Relaxed structures: InAs0.9375Sb0.0625/In0.1875Al0.0625Ga0.75Sb on GaSb(001)

Each layer is strained to the substrate's lattice, and an alloy is one quasirandom cell.

A superlattice of the two layers (AlAs23Ga18In29Sb25), relaxed in r2SCAN:
96
Lattice="8.6394 0 0 0 8.6394 0 0 0 37.17" pbc="T T T"
In 0.015 0.023 0.767
In 4.304 0.033 0.783
In 0.014 4.294 0.776
In 4.304 4.29 0.823
As 2.156 0.019 2.315
As 6.481 0.001 2.281
As 2.148 4.301 2.332
As 6.488 4.318 2.297
In 6.474 2.156 3.816
In 2.157 6.483 3.825
In 6.48 6.483 3.819
In 2.164 2.156 3.85
As 8.629 2.157 5.322
As 4.32 6.48 5.346
As 8.636 6.481 5.346
As 4.328 2.158 5.356
In 8.635 0.018 6.844
In 8.636 4.301 6.843
In 4.321 4.321 6.875
In 4.321 8.637 6.876
As 2.141 0.021 8.373
As 6.496 0.02 8.376
As 2.142 4.297 8.376
As 6.496 4.298 8.379
In 2.153 2.156 9.937
In 6.485 2.156 9.937
In 2.068 6.481 9.851
In 6.57 6.481 9.85
As 4.32 2.148 11.46
As 8.638 2.156 11.47
Sb 4.322 6.489 11.458
As 8.637 6.481 11.467
In 8.636 0.001 13.002
In 8.636 4.317 12.992
In 4.323 0.087 13.091
In 4.323 4.231 13.052
As 2.154 4.311 14.525
As 6.485 4.303 14.543
As 2.136 0.008 14.562
As 6.504 0.016 14.58
In 2.154 2.177 16.056
In 6.486 2.176 16.096
In 2.179 6.462 16.057
In 6.463 6.462 16.067
As 4.297 2.154 17.603
As 0.024 2.258 17.58
As 0.005 6.378 17.567
As 4.317 6.487 17.632
Ga 4.305 4.305 18.926
In 0.026 0 18.972
Ga 4.299 0.016 18.958
Ga 0.026 4.312 18.969
Sb 6.463 4.243 20.431
Sb 6.386 0.086 20.54
Sb 2.192 4.323 20.519
Sb 2.257 8.634 20.63
Ga 2.201 2.191 22.1
Ga 6.435 2.198 22.09
Ga 2.217 6.446 22.111
In 6.442 6.449 22.108
Sb 8.635 2.243 23.569
Sb 4.32 2.179 23.7
Sb 0.097 6.395 23.66
Sb 4.241 6.475 23.794
In 0.012 0.024 25.253
Ga 4.304 0.027 25.279
Al 0.015 4.297 25.251
Ga 4.307 4.305 25.271
Sb 2.178 4.303 26.812
Sb 6.462 4.318 26.791
Sb 2.241 0.013 26.911
Sb 6.396 0.002 26.889
Ga 2.194 2.192 28.383
Ga 6.441 2.192 28.379
Ga 2.194 6.445 28.379
Ga 6.443 6.447 28.377
Sb 0.009 2.243 29.839
Sb 0 6.395 29.855
Sb 4.305 2.178 29.953
Sb 4.318 6.463 29.971
In 0.019 0.01 31.48
Ga 4.299 0.014 31.484
Ga 0.021 4.307 31.469
Ga 4.308 4.308 31.507
Sb 6.491 4.245 32.982
Sb 6.389 0.084 33.062
Sb 2.157 4.32 33.06
Sb 2.247 8.635 33.141
Ga 2.173 2.18 34.635
Ga 6.463 2.187 34.628
Ga 2.185 6.456 34.644
In 6.457 6.46 34.657
Sb 8.635 2.161 36.14
Sb 4.321 2.187 36.172
Sb 0.096 6.477 36.231
Sb 4.224 6.459 36.283
